Relaxed crystal structures

BaLaPt4Ge4 (Pm), relaxed in r2SCAN:
{"group": "Pm", "cell": {"a": 4.513, "b": 4.481, "c": 10.012, "beta": 90.65}, "sites": [["Ba", "1a", 0, 0, 0], ["La", "1b", 0.5025, 0.5, 0.4909], ["Pt", "1a", 0.0086, 0, 0.373], ["Pt", "1a", 0.5396, 0, 0.741], ["Pt", "1b", 0.4971, 0.5, 0.1336], ["Pt", "1b", 0.9627, 0.5, 0.7354], ["Ge", "1a", 0.0323, 0, 0.6223], ["Ge", "1a", 0.5063, 0, 0.2524], ["Ge", "1b", 0.4768, 0.5, 0.8631], ["Ge", "1b", 0.9992, 0.5, 0.2512]]}

BaIrGe2Sb (I4mm), relaxed in r2SCAN:
{"group": "I4mm", "cell": {"a": 4.675, "c": 10.59}, "sites": [["Ba", "2a", 0, 0, 0], ["Ir", "2a", 0, 0, 0.6656], ["Sb", "2a", 0, 0, 0.4169], ["Ge", "4b", 0, 0.5, 0.2504]]}

BaIrGeH (P3m1), relaxed in r2SCAN:
{"group": "P3m1", "cell": {"a": 4.191, "c": 5.435}, "sites": [["Ba", "1a", 0, 0, 0], ["Ir", "1c", "2/3", "1/3", 0.5173], ["Ge", "1b", "1/3", "2/3", 0.4648], ["H", "1c", "2/3", "1/3", 0.8207]]}

BaPtGeH (P3m1), relaxed in r2SCAN:
{"group": "P3m1", "cell": {"a": 4.308, "c": 5.243}, "sites": [["Ba", "1a", 0, 0, 0], ["Pt", "1c", "2/3", "1/3", 0.5142], ["Ge", "1b", "1/3", "2/3", 0.4643], ["H", "1c", "2/3", "1/3", 0.828]]}

BaPt3Ge (P4mm), relaxed in r2SCAN:
{"group": "P4mm", "cell": {"a": 4.275, "c": 5.574}, "sites": [["Ba", "1b", 0.5, 0.5, 0.147], ["Pt", "2c", 0.5, 0, 0.6622], ["Pt", "1a", 0, 0, 0.0012], ["Ge", "1a", 0, 0, 0.4369]]}

BaPt2AuGe (P4mm), relaxed in r2SCAN:
{"group": "P4mm", "cell": {"a": 4.307, "c": 5.725}, "sites": [["Ba", "1b", 0.5, 0.5, 0.16], ["Pt", "2c", 0.5, 0, 0.6512], ["Au", "1a", 0, 0, -0.0178], ["Ge", "1a", 0, 0, 0.4378]]}

BaIrGaGe2 (Imm2), relaxed in r2SCAN:
{"group": "Imm2", "cell": {"a": 4.447, "b": 4.656, "c": 10.41}, "sites": [["Ba", "2a", 0, 0, 0], ["Ir", "2a", 0, 0, 0.6491], ["Ge", "2a", 0, 0, 0.4149], ["Ga", "2b", 0, 0.5, 0.7501], ["Ge", "2b", 0, 0.5, 0.2522]]}

KBaPt6Ge2 (I4mm), relaxed in r2SCAN:
{"group": "I4mm", "cell": {"a": 5.974, "c": 11.113}, "sites": [["Ba", "2a", 0, 0, 0.074], ["K", "2a", 0, 0, 0.5885], ["Pt", "8c", 0.2419, 0.2419, 0.3355], ["Pt", "4b", 0, 0.5, 0.0016], ["Ge", "4b", 0, 0.5, 0.2188]]}
